Relaxed point defects in K3SmSb2O6 (P-3m1)

Each is one defect in a periodic cell, named by the atoms that it adds and removes. Nearby atoms may have rearranged, and its site needn't be the most stable one. Unless it was free, the lattice is the bulk crystal's, which may come from another functional.

O in place of one Sm atom (K18O37Sb12Sm5, charge +1, atomic moments summing to 3.1 μB), loosely relaxed in r2SCAN:
72
Lattice="9.1782 5.299 0 0 10.5981 0 0 0 14.2555" pbc="T T T"
K 9.155 5.286 0.103
Sb 3.39 1.99 1.127
Sb 5.861 7.173 1.156
Sb 9.167 12.055 1.151
O 2.032 11.361 1.595
O 7.524 6.551 1.809
O 8.844 13.812 1.773
O 2.8 3.523 2.101
O 4.696 5.983 2.117
O 1.634 6.416 2.083
O 5.608 8.815 2.127
O 4.909 11.997 2.122
O 7.938 11.018 2.216
K 2.769 8.925 2.471
K 0.068 3.156 2.559
K 6.415 3.835 2.626
Sm 3.006 5.321 3.532
Sm 6.113 10.578 3.524
K 2.763 1.634 4.421
K 6.671 6.83 4.459
K 8.988 12.645 4.497
O 1.215 9.77 4.67
O 4.243 9.967 4.802
O 4.304 3.995 4.916
O 1.186 4.828 4.864
O 3.474 7.152 4.882
O 7.44 9.463 5.02
O 6.268 12.342 4.985
O 0.238 2.045 5.232
O 7.202 4.447 5.475
O 1.561 9.168 5.817
Sb 9.116 9.089 5.924
Sb 3.646 8.655 6.02
Sb 5.767 13.917 5.959
K 2.969 5.3 7.097
K 9.018 5.438 7.125
K 6.179 10.646 7.23
Sb 6.138 7.115 8.345
Sb 3.06 12.346 8.341
Sb 9.111 12.412 8.349
O 2.882 3.468 9.201
O 4.698 6.122 9.18
O 1.513 6.403 9.219
O 5.954 8.771 9.343
O 1.652 11.425 9.295
O 4.565 11.659 9.343
O 8.995 14.078 9.329
O 7.59 6.37 9.391
O 7.781 11.434 9.374
K 9.163 8.838 9.636
K 6.12 3.578 9.652
K 3.035 8.86 9.651
Sm 3.038 5.338 10.599
Sm 9.163 5.317 10.717
Sm 6.101 10.607 10.729
K 3.034 1.782 11.686
K 6.098 7.086 11.709
K 9.155 12.406 11.711
O 4.57 4.271 11.976
O 1.371 4.526 11.991
O 3.197 7.171 11.98
O 0.161 1.884 12.074
O 7.474 4.517 12.115
O 1.531 9.557 12.057
O 7.632 9.551 12.109
O 4.425 9.824 12.131
O 6.249 12.46 12.144
Sb 0.026 3.57 13.004
Sb 6.046 3.573 13.009
Sb 3.033 8.807 13.013
K 3.036 5.348 14.15
K 6.135 10.58 14.233

O in place of one Sm atom (K18O37Sb12Sm5, charge -1, atomic moments summing to 1.6 μB), loosely relaxed in r2SCAN:
72
Lattice="9.1782 5.299 0 0 10.5981 0 0 0 14.2555" pbc="T T T"
K 0.017 10.572 0.191
Sb 3.27 1.924 1.1
Sb 5.826 7.187 1.115
Sb 9.168 12.134 1.155
O 7.519 6.603 1.72
O 1.932 11.41 1.845
O 8.888 13.843 1.925
O 2.833 3.526 2.102
O 4.715 5.997 2.142
O 1.624 6.41 2.102
O 5.595 8.829 2.101
O 4.827 11.94 2.102
O 7.918 11.068 2.194
K 2.736 8.953 2.516
K 0.091 3.155 2.577
K 6.361 3.773 2.62
Sm 3.011 5.29 3.523
Sm 6.097 10.608 3.493
K 2.781 1.651 4.422
K 6.689 6.826 4.389
K 8.988 12.664 4.477
O 1.248 9.753 4.758
O 4.256 9.948 4.834
O 4.34 4.026 4.945
O 1.192 4.824 4.893
O 3.474 7.128 4.913
O 7.439 9.476 5.009
O 6.253 12.36 4.963
O 0.222 2.055 5.211
O 7.252 4.44 5.353
Sb 9.103 9.084 5.936
O 1.607 9.175 5.922
Sb 3.668 8.627 6.041
Sb 5.835 13.955 5.979
K 2.983 5.25 7.083
K 8.997 5.447 7.065
K 6.173 10.679 7.179
Sb 6.138 7.104 8.326
Sb 3.037 12.335 8.313
Sb 9.123 12.405 8.326
O 2.927 3.45 9.223
O 4.688 6.149 9.186
O 1.51 6.364 9.203
O 5.994 8.766 9.318
O 1.64 11.448 9.319
O 4.539 11.613 9.316
O 9.046 14.067 9.313
O 7.592 6.344 9.352
O 7.774 11.458 9.36
K 6.116 3.548 9.64
K 9.164 8.837 9.64
K 3.03 8.857 9.656
Sm 3.042 5.318 10.612
Sm 9.165 5.313 10.714
Sm 6.104 10.613 10.715
K 3.042 1.789 11.693
K 6.109 7.072 11.692
K 9.158 12.395 11.707
O 0.111 1.883 12.046
O 4.601 4.312 11.984
O 1.377 4.494 11.978
O 3.162 7.167 11.985
O 7.494 4.482 12.06
O 1.542 9.573 12.057
O 7.649 9.582 12.102
O 4.44 9.783 12.087
O 6.203 12.48 12.085
Sb 0.023 3.555 13.016
Sb 6.077 3.58 13.021
Sb 3.041 8.811 13.01
K 3.022 5.303 14.188
K 6.122 10.633 14.239

O in place of one Sm atom (K18O37Sb12Sm5, charge -3), loosely relaxed in r2SCAN:
72
Lattice="9.1782 5.299 0 0 10.5981 0 0 0 14.2555" pbc="T T T"
K 3.187 5.307 0.008
K 6.075 10.674 0.087
K 0.019 0.113 0.189
O 8.838 13.453 0.679
Sb 0.166 6.279 1.098
Sb 5.783 7.253 1.136
Sb 3.302 2.005 1.174
O 7.487 6.693 1.742
O 1.931 11.489 1.863
O 8.955 14.154 2.013
O 2.782 3.607 2.146
O 4.736 6.021 2.215
O 5.545 8.883 2.166
O 4.813 12.004 2.241
O 1.631 6.537 2.287
O 7.918 11.122 2.279
K 6.422 3.814 2.629
K 2.55 9.057 2.688
K 0.138 2.917 2.763
Sm 6.085 10.605 3.608
Sm 3.082 5.33 3.665
K 9.068 12.756 4.434
K 6.455 6.957 4.465
K 2.826 12.138 4.538
O 4.309 3.918 5.019
O 1.24 4.916 5.014
O 7.535 9.448 4.988
O 4.422 9.939 5.04
O 3.668 7.066 5.08
O 6.368 12.378 5.065
O 7.186 4.546 5.266
O 0.384 2.122 5.399
O 1.644 9.217 5.361
Sb 9.145 9.162 6.037
Sb 5.887 13.991 6.03
Sb 3.328 8.706 6.066
K 9.164 15.887 6.867
K 3.058 5.296 7.149
K 6.128 10.603 7.169
Sb 6.125 7.113 8.358
Sb 3.1 12.363 8.363
Sb 9.162 12.367 8.364
O 3.046 3.452 9.331
O 1.462 6.237 9.313
O 4.676 6.24 9.32
O 7.57 6.232 9.294
O 1.643 11.516 9.31
O 0.002 8.728 9.355
O 6.139 8.751 9.413
O 7.745 11.523 9.396
O 4.535 11.551 9.398
K 0.01 3.554 9.674
K 6.134 3.564 9.684
K 3.061 8.86 9.693
Sm 0.008 0.017 10.659
Sm 3.058 5.322 10.704
Sm 6.142 10.62 10.775
K 3.058 1.779 11.743
K 6.141 7.071 11.742
K 9.173 12.451 11.805
O 9.173 7.204 11.947
O 7.55 4.429 12.016
O 1.64 9.723 12.026
O 1.469 4.387 12.091
O 4.672 4.389 12.051
O 3.048 7.191 12.07
O 6.166 12.49 12.144
O 4.521 9.708 12.153
O 7.74 9.711 12.192
Sb 0.039 3.49 13.061
Sb 6.145 3.607 13.063
Sb 3.027 8.863 13.07

O in place of one Sm atom (K18O37Sb12Sm5, charge -5), loosely relaxed in r2SCAN:
72
Lattice="9.1782 5.299 0 0 10.5981 0 0 0 14.2555" pbc="T T T"
O 2.14 11.824 0.373
O 9.118 13.42 0.365
O 7.105 6.506 0.454
Sb 3.652 2.131 1.094
Sb 5.542 7.393 1.089
Sb 9.161 11.672 1.121
O 1.555 6.533 2.247
O 6.376 8.711 2.244
O 2.744 3.391 2.26
K 7.083 4.091 2.311
O 4.848 6.016 2.269
K 9.165 7.726 2.314
O 4.318 11.336 2.268
O 7.643 11.815 2.323
K 2.151 9.375 2.36
Sm 3.041 5.306 3.559
O 0.027 10.586 3.565
Sm 6.096 10.601 3.572
K 2.13 1.255 4.765
O 1.495 4.107 4.823
O 4.25 9.898 4.821
K 9.159 13.427 4.771
O 4.815 4.582 4.873
K 7.107 6.48 4.85
O 2.726 7.212 4.863
O 7.58 9.377 4.888
O 6.363 12.497 4.891
Sb 5.538 3.217 6.049
Sb 3.674 8.467 6
Sb 9.151 9.499 6.023
O 0.01 2.423 6.709
O 7.097 4.119 6.662
O 2.187 9.319 6.837
K 3.032 5.3 7.148
K 6.1 10.6 7.161
K 0.046 10.578 7.333
Sb -0.001 7.114 8.348
Sb 3.019 12.331 8.35
Sb 6.176 7.03 8.35
O 3.065 3.457 9.278
O 1.451 6.201 9.292
O 4.651 6.217 9.274
O 6.109 8.749 9.291
O 4.533 11.533 9.3
O 7.712 11.507 9.282
O 1.648 0.953 9.458
K 0.004 3.434 9.541
O 7.537 6.241 9.464
K 2.988 8.868 9.542
O 9.167 13.987 9.461
K 6.201 14.176 9.552
Sm 3.063 5.295 10.688
Sm 0.007 10.591 10.692
Sm 6.123 10.592 10.697
K 6.207 7.013 11.841
K 2.983 12.316 11.842
K 9.174 12.452 11.847
O 0.001 1.895 11.924
O 7.535 4.351 11.93
O 1.656 9.64 11.921
O 1.466 4.381 12.096
O 4.654 4.366 12.093
O 3.076 7.137 12.092
O 4.534 9.669 12.108
O 7.723 9.683 12.104
O 6.117 12.437 12.101
Sb 0.007 3.471 13.035
Sb 3.016 8.852 13.038
Sb 6.17 14.156 13.038
K 0.027 10.579 14.048
K 3.052 5.308 14.225
K 6.111 10.603 14.236

O in place of one Sm atom (K18O37Sb12Sm5, charge -2, atomic moments summing to 0.8 μB), loosely relaxed in r2SCAN:
72
Lattice="9.1782 5.299 0 0 10.5981 0 0 0 14.2555" pbc="T T T"
K 0.008 10.586 0.235
Sb 3.27 1.919 1.081
Sb 0.001 6.83 1.128
Sb 5.811 7.2 1.074
O 7.5 6.621 1.707
O 1.946 11.402 1.849
O 8.907 13.833 1.911
O 2.827 3.519 2.094
O 1.617 6.399 2.105
O 5.595 8.825 2.122
O 4.824 11.944 2.099
O 4.721 6.01 2.153
O 7.911 11.077 2.171
K 2.738 8.948 2.546
K 0.066 3.16 2.591
K 6.39 3.79 2.634
Sm 3.033 5.279 3.511
Sm 6.101 10.609 3.481
K 6.705 6.824 4.336
K 2.788 1.661 4.402
K 8.999 12.647 4.454
O 1.261 9.749 4.806
O 4.346 4.026 4.949
O 1.208 4.831 4.912
O 3.469 7.128 4.923
O 4.265 9.955 4.863
O 7.456 9.491 5.007
O 6.26 12.368 4.957
O 0.233 2.075 5.227
O 7.248 4.437 5.329
Sb 9.11 9.099 5.959
O 1.619 9.175 5.975
Sb 5.843 13.955 5.995
Sb 3.674 8.62 6.056
K 8.977 5.453 7.027
K 2.993 5.236 7.067
K 6.177 10.693 7.15
Sb 6.126 7.102 8.325
Sb 3.032 12.34 8.317
Sb 9.125 12.401 8.322
O 2.936 3.448 9.241
O 4.674 6.163 9.199
O 1.505 6.351 9.205
O 7.579 6.335 9.348
O 6.001 8.766 9.316
O 1.629 11.458 9.318
O 4.529 11.599 9.314
O 9.06 14.061 9.314
O 7.769 11.467 9.361
K 6.108 3.54 9.638
K 9.164 8.834 9.638
K 3.012 8.858 9.656
Sm 3.037 5.317 10.624
Sm 9.16 5.313 10.709
Sm 6.099 10.61 10.711
K 3.042 1.782 11.695
K 6.104 7.07 11.705
K 9.154 12.395 11.714
O 0.093 1.885 12.035
O 4.605 4.319 11.986
O 1.38 4.481 11.984
O 7.496 4.459 12.04
O 3.13 7.17 11.985
O 1.547 9.585 12.037
O 7.657 9.596 12.085
O 4.441 9.762 12.079
O 6.18 12.474 12.072
Sb 0.014 3.552 13.017
Sb 6.079 3.572 13.017
Sb 3.029 8.815 13.019
K 3.042 5.305 14.214
K 6.117 10.617 14.252

O in place of one Sm atom (K18O37Sb12Sm5, charge -4, atomic moments summing to 0.8 μB), relaxed in r2SCAN:
72
Lattice="9.1782 5.299 0 0 10.5981 0 0 0 14.2555" pbc="T T T"
K 3.073 5.41 0.015
K 0.025 10.313 0.131
O 8.619 13.004 0.22
Sb 3.436 2.105 1.02
Sb 5.847 7.297 1.1
O 2.059 11.42 1.285
Sb 9.069 11.491 1.33
O 7.395 6.297 1.547
O 1.612 6.64 2.101
O 6.207 8.95 2.063
O 4.827 11.882 2.081
O 2.814 3.527 2.204
O 4.63 6.412 2.33
K 2.802 9.019 2.411
K 0.216 2.311 2.638
K 7.001 14.402 2.568
O 7.907 11.876 2.823
O 0.55 10.152 3.289
Sm 2.972 5.386 3.58
Sm 6.101 10.704 3.613
K 6.706 6.714 4.453
O 4.197 9.766 4.538
K 0.238 7.789 4.636
K 2.603 11.881 4.56
O 1.192 4.648 4.837
O 2.79 7.213 5.024
O 4.52 4.513 5.051
O 7.375 9.5 5.139
O 5.728 12.369 5.184
O 7.41 14.805 5.324
O 0.09 2.006 5.397
Sb 3.778 8.564 5.987
Sb 9.074 9.098 5.998
Sb 5.813 3.484 6.076
O 2.397 9.556 6.875
K 0.004 10.562 7.048
K 2.908 5.319 7.124
K 6.08 10.67 7.232
Sb 3.01 1.776 8.342
Sb 6.135 7.047 8.337
Sb 9.123 12.378 8.365
O 1.546 1.002 9.335
O 1.406 6.24 9.327
O 4.613 6.24 9.251
O 6.088 8.736 9.323
O 7.681 11.502 9.33
O 3.015 3.455 9.355
O 7.515 6.215 9.409
O 4.452 11.526 9.35
O 9.067 14.021 9.37
K 2.964 8.898 9.507
K 6.08 3.571 9.705
K 9.17 8.835 9.687
Sm 3.034 5.322 10.701
Sm 9.157 5.299 10.694
Sm 6.09 10.601 10.718
K 3.014 1.773 11.721
K 6.104 7.049 11.722
K 9.101 12.426 11.875
O 0.026 1.881 11.96
O 7.531 4.421 12.046
O 3.103 7.182 12.045
O 1.637 9.673 11.978
O 6.082 12.5 12.046
O 1.427 4.425 12.137
O 4.663 4.43 12.055
O 4.512 9.733 12.136
O 7.7 9.651 12.107
Sb 3.032 8.852 13.029
Sb 6.119 3.572 13.064
Sb 9.167 8.769 13.06
K 6.121 10.716 14.205

O in place of one Sm atom (K18O37Sb12Sm5, charge +2, atomic moments summing to 0.8 μB), loosely relaxed in r2SCAN:
72
Lattice="9.1782 5.299 0 0 10.5981 0 0 0 14.2555" pbc="T T T"
K 0.054 0.103 -0.001
K 2.967 5.54 0.009
O 2.595 11.596 0.174
O 7.276 13.674 0.391
Sb 8.954 12.001 0.992
Sb 3.611 2.265 1.137
Sb 5.963 7.077 1.2
O 7.52 6.286 1.951
O 2.491 3.481 2.114
O 4.607 6.053 2.168
O 1.295 6.832 2.164
O 5.9 8.73 2.265
O 7.712 11.407 2.276
K 3.103 8.964 2.396
O 4.488 11.776 2.426
K 8.975 8.441 2.678
K 6.534 3.908 2.827
Sm 2.898 5.378 3.535
Sm 6.048 10.531 3.653
O 1.15 9.724 4.189
K 2.692 1.684 4.51
K 6.562 6.848 4.575
K 8.956 12.387 4.657
O 4.296 4.055 4.77
O 1.216 4.717 4.892
O 3.333 7.149 4.923
O 4.206 9.936 4.933
O 7.524 9.551 5.042
O 6.222 12.362 5.074
O 0.148 1.99 5.202
O 1.329 9.197 5.396
O 7.05 4.482 5.807
Sb 5.583 3.313 5.989
Sb 3.33 8.68 6.042
Sb 9.143 9.003 5.995
K 9.102 5.406 7.113
K 2.995 5.296 7.204
K 6.22 10.566 7.242
Sb 0.102 7.056 8.393
Sb 6.139 7.055 8.387
Sb 3.197 12.426 8.4
O 1.754 11.45 9.216
O 7.687 6.333 9.284
O 4.681 11.611 9.299
O 9.172 14.048 9.317
O 3.092 3.457 9.412
O 4.818 6.058 9.406
O 1.599 6.284 9.383
O 6.053 8.728 9.363
O 7.852 11.468 9.355
K 6.289 14.135 9.568
K 0.069 3.568 9.698
K 3.122 8.85 9.702
Sm 0.104 10.654 10.63
Sm 6.196 10.554 10.714
Sm 3.125 5.328 10.771
K 0.13 7.071 11.686
K 6.207 7.11 11.765
K 3.074 12.323 11.829
O 0.104 1.897 12.032
O 7.605 4.525 12.012
O 1.59 9.594 12.008
O 1.495 4.465 12.148
O 3.184 7.181 12.067
O 4.506 9.767 12.065
O 6.232 12.414 12.121
O 7.736 9.652 12.155
O 4.718 4.32 12.705
Sb 3.072 8.885 13.019
Sb 6.388 14.073 12.987
Sb 0.061 3.533 13.064
K 5.99 10.513 14.25

O in place of one Sb atom (K18O37Sb11Sm6, charge -1), loosely relaxed in r2SCAN:
72
Lattice="9.1782 5.299 0 0 10.5981 0 0 0 14.2555" pbc="T T T"
K 0.047 0.035 0.019
K 3.093 5.309 0.015
K 6.168 10.608 0.019
Sb 6.204 7.116 1.151
Sb 9.172 12.391 1.248
Sb 3.1 12.341 1.258
O 4.813 6.116 2.009
O 3.06 3.467 2.102
O 7.689 6.324 2.11
O 1.592 6.415 2.077
O 5.98 8.774 2.135
O 4.643 11.612 2.184
O 9.08 14.088 2.187
O 7.848 11.41 2.267
O 1.7 11.474 2.281
K 6.107 3.54 2.542
K 3.067 8.86 2.553
K 0.127 3.613 2.802
Sm 3.088 5.333 3.572
Sm 9.149 5.304 3.574
Sm 6.116 10.565 3.588
K 6.084 6.965 4.566
K 2.794 2.05 4.699
K 0.103 6.816 4.675
O 1.628 4.575 4.829
O 4.726 4.255 4.925
O 8.881 7.22 4.893
O 3.223 7.29 4.903
O 7.559 9.255 4.895
O 7.584 4.43 4.996
O 1.556 9.74 5.034
O 4.455 9.904 5.017
O 6.389 12.375 5.014
O 8.222 8.24 5.714
Sb 3.069 8.92 5.929
Sb 6.185 14.075 5.921
K 2.94 5.235 7.014
K 9.137 5.427 7.111
K 6.228 10.509 7.112
Sb 6.094 7.048 8.344
Sb 0.006 7.086 8.351
Sb 3.074 12.357 8.351
O 3.036 3.432 9.323
O 1.461 6.248 9.314
O 7.585 6.249 9.299
O 6.111 8.735 9.306
O 1.615 11.509 9.304
O 4.529 11.526 9.316
O 7.745 11.498 9.301
O 9.149 14.049 9.336
O 4.681 6.202 9.352
K 0.001 3.533 9.61
K 3.061 8.831 9.649
K 6.117 3.539 9.651
Sm 0 0.011 10.693
Sm 3.06 5.298 10.685
Sm 6.13 10.593 10.688
K 3.064 1.769 11.744
K 0.005 7.063 11.743
K 6.123 7.067 11.721
O 0.032 1.868 12.062
O 4.66 4.345 12.07
O 1.448 4.399 12.071
O 7.571 4.408 12.087
O 3.078 7.165 12.064
O 1.613 9.677 12.07
O 4.523 9.693 12.084
O 7.73 9.666 12.07
O 6.161 12.454 12.062
Sb 0.01 3.541 13.04
Sb 3.069 8.839 13.034
Sb 6.128 14.13 13.033

O in place of one Sb atom (K18O37Sb11Sm6, charge -3), relaxed in r2SCAN:
72
Lattice="9.1782 5.299 0 0 10.5981 0 0 0 14.2555" pbc="T T T"
K 3.047 5.233 0.024
K 9.177 5.322 0.004
K 6.193 10.548 0.075
Sb 6.317 7.078 1.219
Sb 9.168 12.14 1.209
Sb 3.162 12.365 1.224
O 8.895 13.939 1.828
O 4.876 5.98 1.861
O 1.851 11.15 1.952
O 1.678 6.434 2.061
O 4.741 11.664 2.113
O 5.949 8.702 2.22
O 2.928 3.378 2.267
O 7.761 6.333 2.262
K 3.176 8.738 2.407
O 7.909 11.22 2.374
K 6.211 14.132 2.545
Sm 0.214 10.433 3.535
K 0.113 3.467 3.555
Sm 3.161 5.378 3.596
Sm 6.085 10.514 3.674
K 3.098 2 4.691
K 6.529 6.944 4.745
O 1.547 8.901 4.657
K 9.103 12.1 4.717
O 3.87 7.24 4.837
O 0.642 1.332 4.892
O 4.775 4.291 4.936
O 4.189 10.118 4.933
O 1.701 4.932 5.005
O 6.281 12.412 4.99
O 7.667 14.953 4.976
O 7.249 9.436 5.253
Sb 3.11 8.747 5.757
Sb 6.226 14.101 5.918
O 7.556 8.74 6.535
K 9.131 5.534 7.033
K 3.128 5.345 7.054
K 5.985 10.671 7.162
Sb 3.051 1.82 8.341
Sb 6.019 7.137 8.305
Sb 9.118 12.451 8.332
K 9.024 8.935 9.051
O 2.831 3.511 9.257
O 1.468 6.438 9.3
O 7.611 6.505 9.259
O 5.851 8.798 9.321
O 1.654 11.449 9.271
O 7.743 11.502 9.327
O 8.98 14.123 9.299
O 4.721 6.15 9.419
O 4.529 11.755 9.41
K 6.084 3.603 9.634
K 3.001 8.869 9.613
Sm 9.119 5.4 10.627
Sm 2.997 5.339 10.658
Sm 6.089 10.633 10.697
K 2.991 1.826 11.731
K 6.073 7.129 11.693
K 9.145 12.399 11.718
O 4.542 4.23 12.022
O 1.352 4.532 12.049
O 7.438 4.554 11.995
O 1.502 9.601 11.999
O 7.622 9.565 12.025
O 0.141 1.876 12.054
O 3.148 7.194 12.056
O 4.414 9.829 12.092
O 6.277 12.477 12.108
Sb 6.088 3.587 13.008
Sb 2.995 8.875 13.007
Sb 9.148 8.861 12.995

O in place of one Sb atom (K18O37Sb11Sm6, charge -2, atomic moments summing to 0.9 μB), loosely relaxed in r2SCAN:
72
Lattice="9.1782 5.299 0 0 10.5981 0 0 0 14.2555" pbc="T T T"
K 3.049 5.265 0.022
K 0.016 10.606 0.01
K 6.189 10.56 0.019
Sb 6.27 7.121 1.199
Sb 9.158 12.208 1.201
Sb 3.111 12.384 1.186
O 4.843 6.052 1.903
O 8.921 13.971 1.918
O 1.84 11.219 2.039
O 4.72 11.706 2.05
O 1.64 6.443 2.065
O 2.923 3.407 2.207
O 7.737 6.328 2.167
O 5.976 8.733 2.253
O 7.882 11.26 2.332
K 6.18 3.605 2.511
K 3.144 8.739 2.472
K 0.107 3.497 3.211
Sm 6.018 10.635 3.55
Sm 3.125 5.366 3.594
Sm 0.151 10.495 3.553
K 6.459 6.933 4.62
K 9.153 12.193 4.647
K 2.927 2.019 4.689
O 1.57 9.116 4.788
O 0.37 1.476 4.88
O 4.734 4.242 4.909
O 1.635 4.849 4.928
O 3.754 7.23 4.897
O 4.324 10.076 4.989
O 6.31 12.392 4.99
O 7.618 14.96 4.953
O 7.432 9.501 5.152
Sb 3.144 8.79 5.835
Sb 6.195 14.092 5.901
O 7.673 8.737 6.264
K 3.043 5.289 7.041
K 9.166 5.437 7.034
K 6.051 10.691 7.175
Sb 3.043 1.796 8.352
Sb 6.059 7.089 8.353
Sb 9.144 12.404 8.351
O 2.858 3.478 9.294
O 1.488 6.388 9.316
O 7.623 6.422 9.3
O 5.907 8.771 9.323
O 1.659 11.428 9.302
O 7.761 11.453 9.332
O 9.009 14.077 9.318
O 4.729 6.114 9.377
O 4.549 11.706 9.366
K 9.117 8.881 9.509
K 3.013 8.848 9.636
K 6.104 3.56 9.652
Sm 3.025 5.319 10.68
Sm 9.147 5.338 10.665
Sm 6.092 10.621 10.704
K 3.025 1.8 11.729
K 6.094 7.1 11.726
K 9.155 12.389 11.733
O 0.131 1.876 12.043
O 4.567 4.24 12.043
O 1.354 4.509 12.04
O 7.466 4.518 12.034
O 1.523 9.578 12.047
O 7.638 9.56 12.045
O 3.172 7.178 12.065
O 4.432 9.811 12.098
O 6.259 12.461 12.108
Sb 6.097 3.564 13.026
Sb 9.161 8.846 13.013
Sb 3.029 8.852 13.031

K in place of one O atom (K19O35Sb12Sm6, charge +1), loosely relaxed in r2SCAN:
72
Lattice="9.1782 5.299 0 0 10.5981 0 0 0 14.2555" pbc="T T T"
Sb 2.805 1.866 1.065
Sb 6.111 7.164 1.332
Sb 9.101 12.382 1.256
O 4.386 11.616 1.823
O 2.932 3.492 2.089
O 1.514 0.979 2.194
O 1.426 6.285 2.171
O 4.617 6.274 2.189
O 9.101 14.057 2.227
O 7.49 6.181 2.259
O 7.706 11.468 2.268
K 6.12 3.68 2.417
K 0.038 3.542 2.494
K 2.885 8.736 2.482
O 6.235 8.756 2.463
Sm 5.773 10.84 3.238
Sm 2.949 5.271 3.542
Sm 9.141 5.333 3.626
K 2.984 1.737 4.563
K 5.865 6.518 4.609
K 0.038 7.122 4.65
O 4.613 4.126 4.822
O 1.261 4.481 4.841
O 3.14 7.145 4.932
O 1.657 9.676 4.892
O 4.573 9.723 4.88
O 6.281 12.258 4.945
O 9.067 7.213 5.019
O 7.513 14.917 4.967
K 7.177 9.019 5.089
Sb 3.123 8.854 5.863
Sb 6.081 13.967 5.868
Sb 0.703 3.247 6.312
K 3.144 5.345 7.173
K 0.019 10.541 7.172
K 6.01 10.753 7.388
Sb 6.16 7.121 8.347
Sb 3.152 12.344 8.339
Sb 0.008 7.068 8.358
O 3.118 3.465 9.246
O 1.629 0.951 9.25
O 1.479 6.212 9.273
O 4.702 6.244 9.27
O 7.612 6.256 9.278
O 0.055 8.758 9.308
O 6.121 8.783 9.332
O 7.729 11.574 9.358
O 4.529 11.547 9.496
K 6.138 3.544 9.68
K 0.021 3.557 9.681
K 3.084 8.856 9.673
Sm 0.048 0.028 10.67
Sm 3.088 5.297 10.658
Sm 6.15 10.617 10.763
K 3.07 1.788 11.686
K 0.032 7.087 11.718
K 6.145 7.082 11.726
O 3.071 7.163 12.049
O 0.03 1.849 12.098
O 1.503 4.377 12.073
O 4.685 4.384 12.069
O 7.601 4.404 12.057
O 1.637 9.707 12.084
O 7.768 9.675 12.127
O 4.571 9.657 12.166
O 6.176 12.457 12.173
Sb 0.062 3.531 13.044
Sb 6.152 3.584 13.04
Sb 3.065 8.824 13.042
K 9.131 5.284 14.23
K 3.072 5.372 14.2
K 6.189 10.585 14.156

K in place of one O atom (K19O35Sb12Sm6, charge +3), loosely relaxed in r2SCAN:
72
Lattice="9.1782 5.299 0 0 10.5981 0 0 0 14.2555" pbc="T T T"
Sb 2.87 1.807 1.069
Sb 0.026 7.024 1.228
Sb 6.206 7.207 1.431
O 4.363 11.467 1.916
O 3.024 3.442 2.088
O 7.695 11.468 2.105
O 1.503 1.009 2.178
O 4.669 6.293 2.2
O 0.027 8.69 2.227
O 7.532 6.081 2.261
O 1.406 6.151 2.28
K 6.186 3.609 2.358
K 0.123 3.546 2.478
K 2.949 8.712 2.461
O 6.442 8.634 2.763
Sm 5.893 10.775 3.244
Sm 3.094 5.242 3.5
Sm 0.029 10.523 3.56
K 3.119 12.224 4.396
K 5.927 6.457 4.626
K 0.129 7.156 4.629
O 4.696 4.027 4.767
O 3.208 7.113 4.913
O 1.731 9.654 4.858
O 6.445 12.189 4.937
O 4.654 9.733 4.96
O 7.595 14.886 4.966
O 1.514 4.308 5.062
O 0.104 1.834 5.188
K 7.195 8.96 5.363
Sb 6.163 13.908 5.832
Sb 3.172 8.821 5.853
Sb 0.9 3.095 6.386
K 3.168 5.51 7.214
K 9.108 15.709 7.19
K 5.901 10.834 7.326
Sb 2.966 1.866 8.381
Sb 6.098 7.133 8.352
Sb 9.136 12.405 8.357
O 1.471 1.022 9.198
O 3.008 3.578 9.205
O 6.132 8.856 9.222
O 1.412 6.23 9.271
O 4.635 6.338 9.324
O 7.554 6.274 9.267
O 4.412 11.598 9.281
O 7.65 11.578 9.274
O 9.159 14.069 9.343
K 6.1 3.62 9.66
K 2.999 8.867 9.663
K 9.101 8.92 9.741
Sm 9.121 5.349 10.711
Sm 3.014 5.389 10.715
Sm 6.095 10.646 10.706
K 2.991 1.834 11.729
K 9.148 12.432 11.728
K 6.085 7.128 11.751
O 4.486 9.718 12.049
O 6.07 12.505 12.049
O 1.431 4.415 12.076
O 4.608 4.419 12.056
O 7.52 4.444 12.07
O 2.991 7.221 12.078
O 9.13 7.204 12.086
O 7.689 9.733 12.062
O 1.582 9.776 12.064
Sb 6.065 3.586 13.007
Sb 3.02 8.91 13.019
Sb 9.147 8.888 13.03
K 6.109 10.661 14.077
K 9.106 5.301 14.221
K 3.064 5.376 14.202
